Relaxed structures: Pm-3m HoRh(110) on Pnma TiSi(210)

6 cells of HoRh(110) on 2 of TiSi(210), with [1-10] along [1-20]; the film is strained by +2.1% and −1.5% in the plane and −0.1% along its normal. The learned potential PET-MAD placed the film on the substrate, for up to three pairs of terminations. DFT then relaxed up to 6 Å on each side of the interface, with the rest of the substrate held and the rest of the film rigid, and the same atoms of each slab alone.

The interface (30 Ho, 30 Rh, 40 Si and 40 Ti atoms), relaxed in r2SCAN+rVV10:
140
Lattice="0 9.7399 0 -9.9762 0 0 0 0 35.84" pbc="T T F"
Si -9.239 1.668 6.668
Si -4.251 1.668 6.668
Si -8.221 6.538 6.668
Si -3.233 6.538 6.668
Ti -8.096 4.033 7.107
Ti -3.108 4.033 7.107
Ti -9.363 8.901 7.106
Ti -4.375 8.901 7.106
Si -5.653 3.433 7.381
Si -0.665 3.433 7.381
Si -6.817 8.303 7.38
Si -1.829 8.303 7.38
Ti -6.835 1.139 7.524
Ti -1.847 1.139 7.524
Ti -5.636 6.01 7.527
Ti -0.648 6.01 7.527
Si -8.144 9.208 9.249
Si -3.156 9.208 9.249
Ti -9.322 1.777 9.337
Ti -4.334 1.777 9.337
Si -9.316 4.338 9.251
Si -4.328 4.338 9.251
Ti -8.137 6.647 9.336
Ti -3.149 6.647 9.336
Ti -6.868 3.752 9.847
Ti -1.88 3.752 9.847
Ti -5.604 8.623 9.848
Ti -0.616 8.623 9.848
Si -6.733 1.203 10.027
Si -1.745 1.203 10.027
Si -5.738 6.073 10.027
Si -0.75 6.073 10.027
Si -8.204 2.121 11.642
Si -3.216 2.121 11.642
Si -9.254 6.991 11.642
Si -4.266 6.991 11.642
Ti -9.337 4.425 11.788
Ti -4.349 4.425 11.788
Ti -8.121 9.295 11.788
Ti -3.133 9.295 11.788
Ti -5.627 1.549 12.28
Ti -0.639 1.549 12.28
Ti -6.843 6.419 12.28
Ti -1.855 6.419 12.28
Si -6.758 3.849 12.438
Si -1.77 3.854 12.444
Si -5.712 8.724 12.445
Si -0.725 8.719 12.439
Si -8.232 4.798 14.036
Si -3.245 4.805 14.05
Si -9.226 9.668 14.035
Si -4.237 9.675 14.05
Ti -3.124 2.259 14.221
Ti -4.358 7.129 14.221
Ti -8.095 2.248 14.259
Ti -9.364 7.118 14.259
Si -5.651 1.663 14.844
Si -0.667 1.663 14.786
Ti -5.646 4.225 14.788
Ti -0.655 4.238 14.793
Si -6.815 6.533 14.786
Si -1.832 6.532 14.844
Ti -6.827 9.108 14.793
Ti -1.837 9.095 14.788
Ti -9.31 0.022 16.543
Ti -4.366 0.009 16.548
Ti -8.149 4.892 16.543
Ti -3.116 4.879 16.548
Si -9.308 2.56 16.647
Si -8.151 7.43 16.646
Si -4.362 2.604 16.713
Si -3.12 7.474 16.715
Ti -1.945 2.048 16.853
Ti -5.538 6.919 16.854
Ti -6.862 2.054 16.978
Ti -0.621 6.923 16.977
Si -0.704 4.292 17.502
Si -5.741 4.49 17.455
Si -6.779 9.162 17.5
Si -1.741 9.36 17.455
Rh -8.249 3.58 18.787
Rh -9.214 8.451 18.787
Rh -2.238 3.556 19.302
Rh -5.241 8.424 19.295
Ho -3.681 1.134 19.387
Ho -0.286 1.476 19.369
Ho -3.803 6.001 19.388
Ho -7.198 6.347 19.369
Rh -5.447 3.344 19.48
Rh -2.04 8.213 19.48
Ho -7.054 1.085 19.742
Ho -0.43 5.957 19.742
Ho -7.104 3.774 21.743
Ho -0.383 8.644 21.743
Rh -2.072 1.285 21.799
Ho -3.777 3.669 21.841
Rh -5.414 6.155 21.799
Ho -3.71 8.539 21.839
Rh -5.349 1.236 21.875
Rh -8.748 1.284 21.891
Ho -0.451 3.655 21.898
Rh -2.137 6.106 21.875
Rh -8.714 6.155 21.892
Ho -7.036 8.525 21.899
Ho -7.069 1.28 24.197
Ho -3.743 1.28 24.197
Ho -0.418 1.28 24.197
Rh -8.732 3.715 24.197
Rh -5.406 3.715 24.197
Rh -2.081 3.715 24.197
Ho -7.069 6.15 24.197
Ho -3.743 6.15 24.197
Ho -0.418 6.15 24.197
Rh -8.732 8.585 24.197
Rh -5.406 8.585 24.197
Rh -2.081 8.585 24.197
Ho -7.066 3.712 26.605
Ho -3.741 3.712 26.605
Ho -0.416 3.712 26.605
Ho -7.066 8.582 26.605
Ho -3.741 8.582 26.605
Ho -0.416 8.582 26.605
Rh -8.731 1.276 26.69
Rh -5.405 1.276 26.69
Rh -2.08 1.276 26.69
Rh -8.731 6.146 26.69
Rh -5.405 6.146 26.69
Rh -2.08 6.146 26.69
Rh -8.729 3.705 28.833
Rh -5.404 3.705 28.833
Rh -2.078 3.705 28.833
Rh -8.729 8.575 28.833
Rh -5.404 8.575 28.833
Rh -2.078 8.575 28.833
Ho -7.067 1.278 29.067
Ho -3.742 1.278 29.067
Ho -0.417 1.278 29.067
Ho -7.067 6.148 29.067
Ho -3.742 6.148 29.067
Ho -0.417 6.148 29.067

The strained slab of Pm-3m HoRh(110) alone (30 Ho and 30 Rh atoms), relaxed in r2SCAN+rVV10:
60
Lattice="0 9.7399 0 -9.9762 0 0 0 0 23.04" pbc="T T F"
Ho -7.074 1.209 6.751
Ho -3.748 1.209 6.751
Ho -0.423 1.209 6.751
Ho -7.074 6.079 6.751
Ho -3.748 6.079 6.751
Ho -0.423 6.079 6.751
Rh -8.736 3.641 6.969
Rh -5.411 3.641 6.969
Rh -2.086 3.641 6.969
Rh -8.736 8.511 6.969
Rh -5.411 8.511 6.969
Rh -2.086 8.511 6.969
Rh -8.737 1.209 9.098
Rh -5.412 1.209 9.098
Rh -2.086 1.209 9.098
Ho -7.074 3.644 9.15
Ho -3.749 3.644 9.15
Ho -0.423 3.644 9.15
Rh -8.737 6.079 9.098
Rh -5.412 6.079 9.098
Rh -2.086 6.079 9.098
Ho -7.074 8.514 9.15
Ho -3.749 8.514 9.15
Ho -0.423 8.514 9.15
Ho -7.074 1.209 11.518
Ho -3.749 1.209 11.518
Ho -0.424 1.209 11.518
Rh -8.737 3.644 11.518
Rh -5.412 3.644 11.518
Rh -2.086 3.644 11.518
Ho -7.074 6.079 11.518
Ho -3.749 6.079 11.518
Ho -0.424 6.079 11.518
Rh -8.737 8.514 11.518
Rh -5.412 8.514 11.518
Rh -2.086 8.514 11.518
Ho -7.072 3.641 13.926
Ho -3.747 3.641 13.926
Ho -0.421 3.641 13.926
Ho -7.072 8.511 13.926
Ho -3.747 8.511 13.926
Ho -0.421 8.511 13.926
Rh -8.736 1.206 14.011
Rh -5.411 1.206 14.011
Rh -2.086 1.206 14.011
Rh -8.736 6.076 14.011
Rh -5.411 6.076 14.011
Rh -2.086 6.076 14.011
Rh -8.735 3.634 16.154
Rh -5.409 3.634 16.154
Rh -2.084 3.634 16.154
Rh -8.735 8.504 16.154
Rh -5.409 8.504 16.154
Rh -2.084 8.504 16.154
Ho -7.073 1.207 16.388
Ho -3.748 1.207 16.388
Ho -0.422 1.207 16.388
Ho -7.073 6.077 16.388
Ho -3.748 6.077 16.388
Ho -0.422 6.077 16.388
